Relaxed crystal structures

MoBO3 (R-3c), relaxed in r2SCANh:
{"group": "R-3c", "cell": {"a": 4.774, "c": 15.151}, "sites": [["Mo", "6b", 0, 0, 0], ["B", "6a", 0, 0, 0.25], ["O", "18e", 0.2876, 0, 0.25]]}

MoBO3 (P6322), relaxed in r2SCAN+U:
{"group": "P6_322", "cell": {"a": 4.737, "c": 5.302}, "sites": [["Mo", "2c", "1/3", "2/3", 0.25], ["B", "2a", 0, 0, 0], ["O", "6g", 0.2908, 0, 0]]}

MoBO3 (P63/m), relaxed in r2SCAN+U:
{"group": "P6_3/m", "cell": {"a": 4.854, "c": 5.74}, "sites": [["Mo", "2b", 0, 0, 0], ["B", "2c", "1/3", "2/3", 0.25], ["O", "6h", 0.2765, 0.3592, 0.25]]}
